Relaxed structures from a DFT study of SOCl2 adsorbed on α-cristobalite SiO2(101) with 2.4 OSiMe3 and 2.4 OH per nm²

They can include metastable forms and reference structures, such as a clean host or a free molecule. Learned potentials proposed many of the starting structures, and made any amorphous part.

A slab (C12Cl2H48O65SSi36), relaxed in r2SCAN+rVV10 with the first 40 atoms held:
164
Lattice="12.8567 0 0 -2.0524 12.6918 0 0 0 33" pbc="T T F"
H 7.08 2.814 5
H 3.353 5.987 5
H -0.375 9.16 5
H 8.755 12.333 5
H 1.73 0.184 5.474
H 10.859 3.357 5.474
H 7.132 6.53 5.474
H 3.405 9.703 5.474
O 5.86 1.102 6.332
O 2.133 4.275 6.332
O 11.262 7.448 6.332
O 7.535 10.621 6.332
Si 6.589 2.542 6.355
Si 2.862 5.715 6.355
Si -0.866 8.888 6.355
Si 8.264 12.061 6.355
Si 2.254 0.294 6.843
O 9.267 0.518 6.773
Si 11.383 3.467 6.843
O 5.539 3.691 6.773
Si 7.656 6.64 6.843
O 1.812 6.864 6.773
Si 3.929 9.813 6.843
O 10.941 10.037 6.773
O 0 2.816 6.898
O 9.129 5.989 6.898
O 5.402 9.162 6.898
O 1.675 12.335 6.898
Si 5.232 0.017 7.345
O 2.383 1.84 7.29
Si 1.505 3.19 7.345
O 11.512 5.013 7.29
Si 10.634 6.363 7.345
O 7.785 8.186 7.29
Si 6.907 9.536 7.345
O 4.058 11.358 7.29
O 7.806 2.577 7.414
O 4.078 5.75 7.414
O 0.351 8.923 7.414
O 9.48 12.096 7.414
Si 9.104 1.725 7.833
Si 5.376 4.891 7.844
Si 1.647 8.066 7.838
O 10.412 2.67 7.865
O 6.68 5.846 7.866
O 2.955 9.014 7.867
Si 10.779 11.235 7.853
O -0.774 12.191 7.865
O 5.272 0.647 8.831
O 1.544 3.808 8.843
O 10.722 6.994 8.827
O 6.894 10.134 8.864
O 8.874 1.145 9.314
O 5.177 4.277 9.322
O 1.416 7.464 9.315
O 10.599 10.642 9.346
O 9.589 5.075 10.18
O 2.147 11.42 10.247
Si 4.85 0.207 10.324
O 0.513 1.884 10.278
Si 1.134 3.373 10.344
Si 10.256 6.544 10.302
O 5.835 8.254 10.336
Si 6.49 9.73 10.384
O 11.101 0.61 10.616
Si 9.608 1.199 10.745
O 7.373 3.748 10.722
O 3.603 6.889 10.683
Si 5.866 4.322 10.782
Si 2.114 7.505 10.766
O 9.145 7.585 10.825
O -0.092 10.13 10.806
Si -1.61 10.679 10.831
O 3.736 1.222 10.904
O 0.022 4.385 10.936
O 5.427 10.761 11.041
Si 8.865 4.09 11.243
O 6.132 0.275 11.295
Si 12.552 0.898 11.271
O 9.696 2.707 11.337
O 2.411 3.44 11.328
O 5.939 5.841 11.334
O 11.499 6.561 11.329
Si 5.066 7.204 11.294
O 2.218 9.018 11.331
O 7.79 9.759 11.343
Si 1.42 10.42 11.296
O -1.568 12.19 11.41
O 8.754 0.283 11.745
O 4.994 3.403 11.776
O 1.243 6.606 11.775
Si 9.021 8.84 11.839
O 10.366 9.739 11.803
Si 3.638 2.527 11.856
Si -0.095 5.704 11.869
Si 5.329 12.135 11.895
O 8.882 4.75 12.728
O 12.433 1.517 12.764
H 8.46 5.608 12.846
O 4.973 7.77 12.806
O 1.503 11.036 12.804
H 12.034 2.387 12.868
H 1.145 11.918 12.952
H 4.116 8.023 13.17
H 7.553 2.37 13.31
O 8.785 8.238 13.308
O 3.392 2.035 13.368
O -0.286 5.265 13.402
O 5.13 11.94 13.483
H 0.012 8.254 13.714
H 11.112 8.054 13.75
H 5.936 1.996 13.892
H 3.184 5.111 13.903
H 10.014 0.394 14.047
H 5.976 9.455 14.045
C 6.989 2.011 14.173
H 6.531 6.394 14.244
H 4.787 4.509 14.343
C -0.831 7.906 14.321
O 2.675 8.622 14.278
H 7.288 10.579 14.368
H 0.681 3.329 14.517
Si 7.6 0.332 14.693
C 3.739 4.54 14.654
C 6.798 9.672 14.725
Si 3.088 2.802 14.822
Si -0.542 6.136 14.808
Si 8.02 8.29 14.782
C 9.444 0.444 14.975
H 0.93 1.651 14.991
H 7.125 2.75 14.968
H 10.031 5.212 14.979
C 7.206 6.641 15.066
C 1.266 2.675 15.163
H 7.923 5.828 15.197
H -0.873 8.55 15.2
S 3.028 9.714 15.155
H 9.662 1.413 15.435
H 1.813 6.559 15.423
H 3.686 5.091 15.595
C 10.901 5.257 15.637
H 7.766 12.363 15.649
H 6.392 9.877 15.717
H 11.207 4.226 15.84
C 0.946 6.128 15.922
H 9.78 9.599 15.929
H 6.596 6.686 15.973
Cl 1.275 10.414 16.046
H 5.057 1.974 16.109
C 9.252 8.662 16.127
H 3.704 0.839 16.191
C 3.974 1.897 16.182
H 1.047 2.931 16.202
H 3.658 12.344 16.178
H 1.215 5.142 16.297
H 9.994 7.876 16.257
C 4.739 12.448 16.269
H 10.608 5.707 16.587
H 5.154 11.497 16.604
H 0.72 6.763 16.786
Cl 3.849 8.819 16.877
H 6.976 0.487 17.062
H 3.673 2.317 17.146
H 8.716 8.777 17.074

A slab (C12Cl2H48O65SSi36), relaxed in r2SCAN+rVV10 with the first 40 atoms held:
164
Lattice="12.8567 0 0 -2.0524 12.6918 0 0 0 33" pbc="T T F"
H 7.08 2.814 5
H 3.353 5.987 5
H -0.375 9.16 5
H 8.755 12.333 5
H 1.73 0.184 5.474
H 10.859 3.357 5.474
H 7.132 6.53 5.474
H 3.405 9.703 5.474
O 5.86 1.102 6.332
O 2.133 4.275 6.332
O 11.262 7.448 6.332
O 7.535 10.621 6.332
Si 6.589 2.542 6.355
Si 2.862 5.715 6.355
Si -0.866 8.888 6.355
Si 8.264 12.061 6.355
Si 2.254 0.294 6.843
O 9.267 0.518 6.773
Si 11.383 3.467 6.843
O 5.539 3.691 6.773
Si 7.656 6.64 6.843
O 1.812 6.864 6.773
Si 3.929 9.813 6.843
O 10.941 10.037 6.773
O 0 2.816 6.898
O 9.129 5.989 6.898
O 5.402 9.162 6.898
O 1.675 12.335 6.898
Si 5.232 0.017 7.345
O 2.383 1.84 7.29
Si 1.505 3.19 7.345
O 11.512 5.013 7.29
Si 10.634 6.363 7.345
O 7.785 8.186 7.29
Si 6.907 9.536 7.345
O 4.058 11.358 7.29
O 7.806 2.577 7.414
O 4.078 5.75 7.414
O 0.351 8.923 7.414
O 9.48 12.096 7.414
Si 9.104 1.725 7.833
Si 5.376 4.89 7.844
Si 1.647 8.066 7.838
O 10.412 2.67 7.866
O 6.68 5.845 7.866
O 2.955 9.014 7.867
Si 10.779 11.235 7.854
O -0.774 12.191 7.865
O 5.271 0.645 8.832
O 1.544 3.807 8.843
O 10.722 6.993 8.827
O 6.895 10.134 8.863
O 8.873 1.146 9.315
O 5.176 4.276 9.322
O 1.416 7.463 9.314
O 10.599 10.641 9.346
O 9.588 5.072 10.178
Si 4.85 0.207 10.326
O 0.517 1.881 10.279
Si 1.134 3.372 10.343
Si 10.255 6.541 10.301
O 5.834 8.253 10.33
O 2.145 11.42 10.255
Si 6.489 9.728 10.383
O 11.101 0.612 10.614
Si 9.608 1.198 10.746
O 7.371 3.746 10.722
O 3.602 6.887 10.683
Si 5.865 4.321 10.782
Si 2.112 7.503 10.766
O 9.143 7.583 10.822
O -0.094 10.128 10.808
Si -1.612 10.677 10.831
O 3.737 1.224 10.904
O 0.019 4.381 10.935
O 5.426 10.761 11.036
Si 8.863 4.089 11.244
O 6.133 0.276 11.295
Si 12.552 0.898 11.271
O 9.694 2.706 11.34
O 2.41 3.441 11.328
O 5.939 5.841 11.331
O 11.497 6.558 11.33
Si 5.066 7.204 11.29
O 2.216 9.016 11.331
O 7.787 9.755 11.344
Si 1.418 10.418 11.301
O -1.572 12.188 11.413
O 8.755 0.28 11.744
O 4.993 3.405 11.779
O 1.241 6.602 11.773
Si 9.019 8.836 11.838
O 10.363 9.736 11.802
Si 3.638 2.528 11.857
Si -0.096 5.7 11.868
Si 5.329 12.133 11.893
O 8.88 4.751 12.727
O 12.431 1.517 12.764
H 8.465 5.612 12.842
O 4.975 7.775 12.8
O 1.497 11.027 12.812
H 12.038 2.389 12.867
H 1.142 11.91 12.96
H 4.113 8.003 13.17
H 7.549 2.366 13.322
O 8.785 8.229 13.305
O 3.389 2.034 13.368
O -0.287 5.26 13.401
O 5.13 11.933 13.48
H 11.109 8.043 13.746
H 0.008 8.248 13.715
H 5.929 1.984 13.89
H 3.201 5.105 13.921
H 10.008 0.401 14.054
H 5.981 9.46 14.05
C 6.98 2.001 14.179
H 6.519 6.39 14.233
C -0.836 7.898 14.319
O 2.663 8.583 14.26
H 4.797 4.492 14.37
H 7.303 10.571 14.372
H 0.681 3.331 14.516
Si 7.593 0.321 14.695
C 3.747 4.527 14.673
C 6.806 9.667 14.728
Si 3.084 2.792 14.826
Si -0.543 6.129 14.807
Si 8.019 8.276 14.779
C 9.436 0.44 14.983
H 0.921 1.651 14.987
H 7.108 2.735 14.979
H 10.028 5.207 14.984
C 7.198 6.629 15.055
C 1.262 2.674 15.162
H 7.912 5.812 15.178
H -0.882 8.543 15.197
S 3.028 9.655 15.157
H 9.648 1.408 15.449
H 1.816 6.54 15.418
H 3.689 5.072 15.617
C 10.901 5.246 15.636
H 6.406 9.873 15.722
H 7.762 12.357 15.651
H 11.208 4.213 15.83
C 0.945 6.121 15.922
H 9.782 9.57 15.939
H 6.591 6.672 15.965
H 5.044 1.941 16.113
C 9.251 8.634 16.128
Cl 1.288 10.325 16.093
H 3.685 0.812 16.177
C 3.961 1.869 16.18
H 1.041 2.928 16.202
H 3.646 12.317 16.162
H 1.206 5.136 16.306
H 9.99 7.844 16.253
C 4.726 12.425 16.263
H 10.614 5.689 16.592
H 5.142 11.472 16.594
H 0.724 6.766 16.779
Cl 3.883 8.719 16.838
H 6.954 0.457 17.064
H 3.658 2.28 17.148
H 8.714 8.742 17.075

A slab (C12Cl2H48O65SSi36), relaxed in r2SCAN+rVV10 with the first 40 atoms held:
164
Lattice="12.8567 0 0 -2.0524 12.6918 0 0 0 33" pbc="T T F"
H 7.08 2.814 5
H 3.353 5.987 5
H -0.375 9.16 5
H 8.755 12.333 5
H 1.73 0.184 5.474
H 10.859 3.357 5.474
H 7.132 6.53 5.474
H 3.405 9.703 5.474
O 5.86 1.102 6.332
O 2.133 4.275 6.332
O 11.262 7.448 6.332
O 7.535 10.621 6.332
Si 6.589 2.542 6.355
Si 2.862 5.715 6.355
Si -0.866 8.888 6.355
Si 8.264 12.061 6.355
Si 2.254 0.294 6.843
O 9.267 0.518 6.773
Si 11.383 3.467 6.843
O 5.539 3.691 6.773
Si 7.656 6.64 6.843
O 1.812 6.864 6.773
Si 3.929 9.813 6.843
O 10.941 10.037 6.773
O 0 2.816 6.898
O 9.129 5.989 6.898
O 5.402 9.162 6.898
O 1.675 12.335 6.898
Si 5.232 0.017 7.345
O 2.383 1.84 7.29
Si 1.505 3.19 7.345
O 11.512 5.013 7.29
Si 10.634 6.363 7.345
O 7.785 8.186 7.29
Si 6.907 9.536 7.345
O 4.058 11.358 7.29
O 7.806 2.577 7.414
O 4.078 5.75 7.414
O 0.351 8.923 7.414
O 9.48 12.096 7.414
Si 9.104 1.724 7.831
Si 5.376 4.893 7.844
Si 1.647 8.066 7.844
O 10.412 2.671 7.865
O 6.682 5.845 7.865
O 2.956 9.015 7.866
Si 10.777 11.234 7.854
O -0.773 12.187 7.866
O 5.261 0.64 8.836
O 1.57 3.797 8.844
O 10.693 6.992 8.838
O 6.906 10.148 8.85
O 8.881 1.126 9.305
O 5.177 4.296 9.328
O 1.428 7.481 9.331
O 10.574 10.635 9.341
O 9.649 5.025 10.175
O 2.186 11.367 10.239
Si 4.881 0.16 10.328
O 0.581 1.826 10.255
Si 1.187 3.321 10.339
Si 10.285 6.506 10.324
O 5.89 8.198 10.266
Si 6.522 9.684 10.353
O 11.141 0.605 10.583
Si 9.634 1.15 10.727
O 7.396 3.774 10.687
O 3.63 6.928 10.674
O -0.097 10.098 10.727
Si 5.88 4.311 10.782
Si 2.125 7.493 10.787
Si -1.615 10.646 10.816
O 0.061 4.311 10.937
O 9.176 7.502 10.947
O 3.77 1.139 10.972
O 5.429 10.666 11.034
Si 8.892 4.053 11.227
O 6.189 0.218 11.263
Si 12.588 0.872 11.255
O 9.688 2.652 11.337
O 2.468 3.382 11.317
O 11.561 6.509 11.311
Si 5.101 7.208 11.279
O 7.827 9.724 11.294
Si 1.394 10.401 11.271
O 5.909 5.813 11.396
O 2.176 8.993 11.406
O -1.563 12.149 11.418
O 8.809 0.18 11.7
O 5.054 3.335 11.755
O 1.287 6.536 11.771
O 10.391 9.693 11.802
Si 3.69 2.479 11.88
Si -0.051 5.634 11.862
Si 9.029 8.821 11.881
Si 5.37 12.059 11.866
O 12.473 1.517 12.737
O 8.923 4.705 12.712
H 12.119 2.408 12.822
O 5.046 7.82 12.78
O 1.375 11.078 12.754
H 1.171 12.017 12.835
H 8.382 5.484 12.874
H 4.58 8.652 12.913
H 7.814 2.213 13.315
O 3.469 2.041 13.409
O -0.244 5.166 13.386
O 8.719 8.371 13.385
O 5.175 11.826 13.443
H 2.909 5.133 13.705
H -0.152 8.112 13.732
H 10.965 7.83 13.782
H 6.17 1.98 13.912
H 4.601 4.727 14.018
H 6.647 6.15 14.033
H 10.063 0.599 14.111
C 7.225 1.898 14.178
H 6.283 9.859 14.156
C -0.97 7.722 14.348
C 3.59 4.68 14.431
H 0.707 3.121 14.624
Si 7.688 0.166 14.685
Si 3.172 2.903 14.816
Si -0.577 5.965 14.815
Si 7.942 8.114 14.83
C 9.538 0.099 14.928
H 10.09 4.831 14.9
C 7.295 6.368 14.886
H 7.433 2.614 14.978
H 8.074 5.608 14.958
H 7.871 11.773 14.995
H 1.189 1.507 15.139
C 6.526 9.298 15.057
Cl 2.764 9.371 15.147
H -1.051 8.353 15.235
C 1.398 2.572 15.264
H 3.579 5.298 15.33
H 5.63 8.751 15.357
S 0.965 10.439 15.379
H 1.698 6.626 15.526
O 1.281 11.833 15.543
C 10.914 4.978 15.599
H 6.668 6.266 15.777
H 6.752 10.018 15.844
H 9.804 0.616 15.855
H 11.304 3.988 15.858
H 5.314 2.458 16.015
C 0.885 6.039 15.956
H 3.646 12.351 16.044
C 4.252 2.315 16.208
H 1.272 5.062 16.239
C 9.145 8.392 16.223
H 9.618 9.374 16.15
C 4.724 12.321 16.209
H 1.19 2.832 16.304
H 9.93 7.639 16.272
H 4.08 1.266 16.443
H 10.53 5.428 16.517
H 4.986 11.305 16.506
H 0.566 6.551 16.87
H 7.005 0.297 17.043
H 3.997 2.899 17.098
H 8.595 8.362 17.169
Cl 0.485 9.724 17.307

A slab (C12Cl2H48O65SSi36), relaxed in r2SCAN+rVV10 with the first 40 atoms held:
164
Lattice="12.8567 0 0 -2.0524 12.6918 0 0 0 33" pbc="T T F"
H 7.08 2.814 5
H 3.353 5.987 5
H -0.375 9.16 5
H 8.755 12.333 5
H 1.73 0.184 5.474
H 10.859 3.357 5.474
H 7.132 6.53 5.474
H 3.405 9.703 5.474
O 5.86 1.102 6.332
O 2.133 4.275 6.332
O 11.262 7.448 6.332
O 7.535 10.621 6.332
Si 6.589 2.542 6.355
Si 2.862 5.715 6.355
Si -0.866 8.888 6.355
Si 8.264 12.061 6.355
Si 2.254 0.294 6.843
O 9.267 0.518 6.773
Si 11.383 3.467 6.843
O 5.539 3.691 6.773
Si 7.656 6.64 6.843
O 1.812 6.864 6.773
Si 3.929 9.813 6.843
O 10.941 10.037 6.773
O 0 2.816 6.898
O 9.129 5.989 6.898
O 5.402 9.162 6.898
O 1.675 12.335 6.898
Si 5.232 0.017 7.345
O 2.383 1.84 7.29
Si 1.505 3.19 7.345
O 11.512 5.013 7.29
Si 10.634 6.363 7.345
O 7.785 8.186 7.29
Si 6.907 9.536 7.345
O 4.058 11.358 7.29
O 7.806 2.577 7.414
O 4.078 5.75 7.414
O 0.351 8.923 7.414
O 9.48 12.096 7.414
Si 9.104 1.725 7.832
Si 5.376 4.891 7.845
Si 1.647 8.066 7.84
O 10.412 2.671 7.866
O 6.681 5.845 7.866
O 2.956 9.014 7.867
Si 10.779 11.235 7.854
O -0.773 12.19 7.865
O 5.273 0.644 8.832
O 1.555 3.808 8.842
O 10.695 6.992 8.833
O 6.9 10.137 8.858
O 8.878 1.137 9.31
O 5.175 4.283 9.325
O 1.42 7.467 9.318
O 10.594 10.644 9.347
O 9.561 5.084 10.195
O 2.114 11.419 10.23
Si 4.827 0.202 10.316
O 0.485 1.887 10.251
Si 1.121 3.37 10.334
Si 10.234 6.552 10.315
O 5.833 8.244 10.311
Si 6.478 9.725 10.369
O 11.089 0.593 10.648
Si 9.597 1.189 10.748
O 7.355 3.744 10.745
O 3.596 6.898 10.708
Si 5.851 4.324 10.791
Si 2.105 7.51 10.777
O -0.112 10.118 10.817
Si -1.623 10.686 10.835
O 3.716 1.228 10.881
O 0.009 4.392 10.906
O 9.136 7.595 10.867
O 5.397 10.754 10.997
O 6.095 0.258 11.307
Si 12.55 0.905 11.269
O 9.69 2.701 11.328
O 2.38 3.424 11.344
Si 8.853 4.082 11.252
O 11.487 6.561 11.33
Si 5.068 7.215 11.297
O 2.205 9.025 11.341
O 7.764 9.77 11.344
Si 1.402 10.424 11.294
O 5.926 5.842 11.35
O -1.561 12.201 11.405
O 8.716 0.28 11.732
O 4.969 3.407 11.779
O 1.227 6.608 11.777
O 10.341 9.766 11.814
Si 3.621 2.518 11.853
Si -0.106 5.698 11.856
Si 8.997 8.867 11.863
Si 5.303 12.112 11.873
O 8.889 4.718 12.746
O 12.467 1.546 12.754
O 5.009 7.806 12.801
O 1.491 11.058 12.793
H 12.098 2.429 12.851
H 8.386 5.524 12.903
H 1.13 11.94 12.934
H 4.176 8.138 13.157
H 7.536 2.323 13.296
O 8.745 8.324 13.349
O 3.392 1.997 13.358
O -0.293 5.225 13.381
O 5.129 11.875 13.459
H -0.071 8.225 13.728
H 11.04 7.953 13.783
H 5.964 1.918 13.974
H 3.305 5.042 13.987
H 6.564 6.279 14.074
H 6.05 9.585 14.106
H 7.984 12.301 14.063
C 7.033 1.943 14.187
C -0.891 7.836 14.341
O 2.706 8.678 14.311
H 9.916 1.323 14.41
H 0.732 3.302 14.541
H 4.877 4.387 14.456
Si 7.692 0.26 14.641
C 9.564 0.337 14.725
C 3.822 4.438 14.738
Si 3.122 2.715 14.843
Si -0.525 6.074 14.803
Si 7.976 8.184 14.811
C 7.207 6.492 14.932
H 0.934 1.62 15.021
H 7.211 2.669 14.986
H 7.94 5.691 15.044
C 6.697 9.509 14.978
H 10.072 5.108 15.065
H 7.174 10.476 15.138
C 1.299 2.635 15.19
H -0.95 8.468 15.228
S 2.948 9.756 15.242
H 1.849 6.531 15.313
H 9.934 0.161 15.738
H 3.755 4.968 15.691
C 10.977 5.144 15.675
H 11.307 4.112 15.827
H 6.561 6.461 15.815
C 1.006 6.105 15.857
H 6.079 9.294 15.853
Cl 1.108 10.422 15.964
H 3.747 0.667 16.076
H 5.077 1.832 16.115
H 9.719 9.389 16.088
C 3.994 1.728 16.155
H 1.088 2.901 16.229
H 1.299 5.129 16.24
C 9.2 8.433 16.192
H 9.946 7.644 16.253
H 3.857 12.312 16.262
C 4.946 12.383 16.273
H 5.355 11.418 16.573
H 10.731 5.558 16.654
H 0.812 6.757 16.715
H 7.263 0.415 17.048
Cl 3.581 8.848 17.036
H 3.663 2.066 17.141
H 8.655 8.454 17.141

A slab (C12Cl2H48O65SSi36), relaxed in r2SCAN+rVV10 with the first 40 atoms held:
164
Lattice="12.8567 0 0 -2.0524 12.6918 0 0 0 33" pbc="T T F"
H 7.08 2.814 5
H 3.353 5.987 5
H -0.375 9.16 5
H 8.755 12.333 5
H 1.73 0.184 5.474
H 10.859 3.357 5.474
H 7.132 6.53 5.474
H 3.405 9.703 5.474
O 5.86 1.102 6.332
O 2.133 4.275 6.332
O 11.262 7.448 6.332
O 7.535 10.621 6.332
Si 6.589 2.542 6.355
Si 2.862 5.715 6.355
Si -0.866 8.888 6.355
Si 8.264 12.061 6.355
Si 2.254 0.294 6.843
O 9.267 0.518 6.773
Si 11.383 3.467 6.843
O 5.539 3.691 6.773
Si 7.656 6.64 6.843
O 1.812 6.864 6.773
Si 3.929 9.813 6.843
O 10.941 10.037 6.773
O 0 2.816 6.898
O 9.129 5.989 6.898
O 5.402 9.162 6.898
O 1.675 12.335 6.898
Si 5.232 0.017 7.345
O 2.383 1.84 7.29
Si 1.505 3.19 7.345
O 11.512 5.013 7.29
Si 10.634 6.363 7.345
O 7.785 8.186 7.29
Si 6.907 9.536 7.345
O 4.058 11.358 7.29
O 7.806 2.577 7.414
O 4.078 5.75 7.414
O 0.351 8.923 7.414
O 9.48 12.096 7.414
Si 9.102 1.722 7.84
Si 1.65 8.069 7.832
O 10.411 2.669 7.867
Si 5.376 4.889 7.853
O 6.681 5.843 7.865
O 2.956 9.017 7.866
Si 10.778 11.237 7.85
O -0.774 12.191 7.866
O 5.269 0.649 8.833
O 10.695 6.975 8.833
O 6.948 10.163 8.838
O 1.511 3.799 8.855
O 8.869 1.14 9.321
O 5.176 4.303 9.346
O 1.429 7.463 9.303
O 10.585 10.642 9.339
O 9.503 5.101 10.245
O 5.823 8.258 10.214
O 2.047 11.456 10.199
Si 4.791 0.224 10.316
O 0.389 1.925 10.286
Si 10.184 6.567 10.305
Si 6.477 9.736 10.323
Si 1.057 3.395 10.356
O 11.03 0.581 10.72
O 3.602 6.917 10.722
Si 9.539 1.19 10.786
O 7.306 3.757 10.829
Si 5.807 4.351 10.836
Si 2.114 7.535 10.757
O 9.09 7.648 10.778
O -0.134 10.105 10.827
Si -1.637 10.691 10.827
O 3.703 1.28 10.87
O 5.365 10.766 10.881
O -0.039 4.433 10.952
O 6.043 0.237 11.331
Si 12.504 0.901 11.297
Si 8.811 4.097 11.318
O 11.421 6.609 11.34
Si 5.084 7.272 11.266
O 2.227 9.056 11.292
Si 1.386 10.436 11.271
O 9.635 2.703 11.362
O 2.309 3.43 11.373
O 5.888 5.875 11.39
O 7.717 9.781 11.354
O -1.568 12.214 11.381
O 1.189 6.661 11.735
O 8.644 0.284 11.765
O 4.89 3.459 11.822
Si 8.972 8.876 11.827
O 10.307 9.792 11.807
Si 5.258 12.065 11.844
Si 3.559 2.536 11.884
Si -0.153 5.775 11.852
O 5.07 7.93 12.747
O 12.462 1.49 12.81
O 8.878 4.718 12.814
O 1.513 11.034 12.77
H 4.704 8.81 12.879
H 12 2.32 12.961
H 8.617 5.632 12.964
H 0.982 11.798 13.013
O 8.746 8.246 13.278
O 3.326 2.012 13.38
O -0.334 5.452 13.429
H 3.852 5.532 13.397
O 5.082 11.608 13.373
H 7.424 2.022 13.67
H 0.863 8.52 13.757
H 5.728 1.627 13.963
H -0.879 8.311 13.955
H -0.769 12.406 14.001
H 0.938 3.457 14.199
C 4.356 5.388 14.347
C 6.731 1.572 14.388
H 5.277 5.951 14.437
C 0.094 8.116 14.416
H 9.683 0.204 14.523
O 1.956 5.941 14.531
H 4.549 4.334 14.551
Si 0.328 6.298 14.685
H 6.444 9.675 14.669
Si 2.574 1.694 14.831
H 9.475 10.832 14.766
Si 5.206 12.519 14.774
Si 8.618 8.518 14.916
C -0.135 12.64 14.861
H 0.637 11.877 14.971
C 1.16 2.877 15.093
H 10.024 6.507 15.247
H 6.236 8.003 15.193
H 10.783 9.729 15.181
H 6.752 2.194 15.287
C 6.849 8.895 15.318
C 6.979 12.571 15.338
H 0.257 2.333 15.374
H 0.142 8.668 15.357
C 9.729 9.948 15.357
S 3.208 5.897 15.635
H 8.327 6.168 15.592
H 3.107 11.525 15.619
C 9.12 6.912 15.706
Cl 3.418 7.939 15.748
H 7.338 11.608 15.699
H -0.781 12.555 15.741
H 1.392 3.573 15.901
C 4.122 11.642 16.006
H 9.137 0.601 16.153
H 4.617 1.182 16.152
C 3.793 1.891 16.218
H 12.056 4.728 16.229
H 4.525 10.644 16.196
H 4.218 2.894 16.305
C -0.328 5.707 16.312
H 6.741 9.215 16.358
H 9.613 10.216 16.411
H 11.794 6.406 16.713
H 9.297 7.021 16.779
H 0.479 5.627 17.045
H 4.069 12.165 16.963
Cl 5.103 5.646 17.127
H 3.266 1.693 17.157

A slab (C12H48O64Si36), relaxed in r2SCAN+rVV10 with the first 40 atoms held:
160
Lattice="12.8567 0 0 -2.0524 12.6918 0 0 0 29" pbc="T T F"
H 7.08 2.814 5
H 3.353 5.987 5
H -0.375 9.16 5
H 8.755 12.333 5
H 1.73 0.184 5.474
H 10.859 3.357 5.474
H 7.132 6.53 5.474
H 3.405 9.703 5.474
O 5.86 1.102 6.332
O 2.133 4.275 6.332
O 11.262 7.448 6.332
O 7.535 10.621 6.332
Si 6.589 2.542 6.355
Si 2.862 5.715 6.355
Si -0.866 8.888 6.355
Si 8.264 12.061 6.355
Si 2.254 0.294 6.843
O 9.267 0.518 6.773
Si 11.383 3.467 6.843
O 5.539 3.691 6.773
Si 7.656 6.64 6.843
O 1.812 6.864 6.773
Si 3.929 9.813 6.843
O 10.941 10.037 6.773
O 0 2.816 6.898
O 9.129 5.989 6.898
O 5.402 9.162 6.898
O 1.675 12.335 6.898
Si 5.232 0.017 7.345
O 2.383 1.84 7.29
Si 1.505 3.19 7.345
O 11.512 5.013 7.29
Si 10.634 6.363 7.345
O 7.785 8.186 7.29
Si 6.907 9.536 7.345
O 4.058 11.358 7.29
O 7.806 2.577 7.414
O 4.078 5.75 7.414
O 0.351 8.923 7.414
O 9.48 12.096 7.414
Si 9.104 1.722 7.835
Si 5.376 4.891 7.847
Si 1.648 8.069 7.839
O 10.41 2.671 7.866
O 6.681 5.845 7.866
O 2.957 9.015 7.865
Si 10.778 11.235 7.854
O -0.774 12.19 7.865
O 5.281 0.634 8.837
O 10.676 7 8.828
O 6.939 10.15 8.846
O 1.518 3.801 8.851
O 8.881 1.122 9.31
O 5.179 4.294 9.333
O 1.429 7.486 9.323
O 10.587 10.639 9.344
O 9.61 5.067 10.219
O 2.118 11.405 10.233
Si 4.838 0.184 10.321
O 0.484 1.888 10.301
Si 10.25 6.551 10.317
O 5.879 8.223 10.258
Si 6.51 9.708 10.34
Si 1.121 3.371 10.36
O 11.093 0.574 10.658
O 7.374 3.767 10.729
O 3.634 6.936 10.666
Si 9.596 1.161 10.753
Si 5.862 4.322 10.798
Si 2.138 7.526 10.77
O -0.111 10.095 10.79
Si -1.62 10.669 10.828
O 3.731 1.213 10.883
O 9.139 7.566 10.898
O 5.399 10.72 10.936
O 0.022 4.377 10.995
O 6.108 0.227 11.314
Si 12.549 0.881 11.295
O 9.683 2.671 11.333
O 2.415 3.428 11.323
Si 8.873 4.066 11.259
O 11.535 6.598 11.287
Si 5.103 7.225 11.271
O 7.771 9.755 11.342
Si 1.39 10.422 11.301
O 5.91 5.832 11.389
O 2.21 9.029 11.372
O -1.552 12.181 11.404
O 8.722 0.242 11.738
Si 3.639 2.509 11.846
O 5 3.379 11.779
O 1.283 6.594 11.758
O 10.345 9.749 11.809
Si 5.315 12.058 11.847
Si -0.083 5.739 11.868
Si 9.001 8.853 11.876
O 12.45 1.484 12.798
O 8.909 4.675 12.761
O 5.042 7.832 12.775
O 1.432 11.062 12.792
H 12.07 2.359 12.913
H 8.468 5.514 12.923
H 4.664 8.709 12.899
H 1.08 11.948 12.92
O 3.395 1.995 13.35
O -0.304 5.422 13.429
O 8.731 8.334 13.365
H 0.027 8.51 13.413
O 5.14 11.678 13.399
H 7.669 2.119 13.647
H 11.198 8.228 13.846
H 5.977 1.719 13.949
H 3.9 4.963 14.159
C -0.635 8.164 14.212
H 9.887 0.288 14.298
C 6.983 1.669 14.37
H 0.947 3.644 14.393
H 6.399 9.866 14.356
H 6.91 6.033 14.456
H 2.289 6.829 14.483
H 5.267 3.98 14.683
Si -0.142 6.45 14.74
Si 5.437 12.609 14.756
Si 3.192 2.678 14.858
C 4.226 4.229 14.9
Si 8.114 8.141 14.891
H 0.845 2.01 15.048
H -0.527 8.871 15.038
C 1.378 2.96 15.125
H 8.532 5.653 15.072
H 5.68 8.459 15.131
C 6.549 9.117 15.133
C 7.695 6.346 15.153
C 7.259 12.618 15.154
H 7.01 2.294 15.267
C 1.628 6.541 15.304
H 7.648 11.638 15.432
H 1.992 5.604 15.721
H 10.595 5.693 15.774
H 3.376 11.761 15.802
H 4.193 4.714 15.879
H 9.682 9.766 15.896
H 3.319 0.48 15.983
H 9.501 0.609 15.987
H 4.855 1.338 16.135
C 3.774 1.462 16.136
H 1.196 3.37 16.122
C 11.643 5.723 16.074
H 1.715 7.308 16.079
H 10.282 8.125 16.131
C 9.383 8.738 16.117
H 6.585 9.632 16.094
C 4.419 11.846 16.112
H 7.275 6.234 16.157
H 11.956 4.697 16.281
H 4.776 10.843 16.344
H 11.714 6.289 17.005
H 4.452 12.438 17.03
H 3.478 1.808 17.13
H 8.951 8.725 17.121
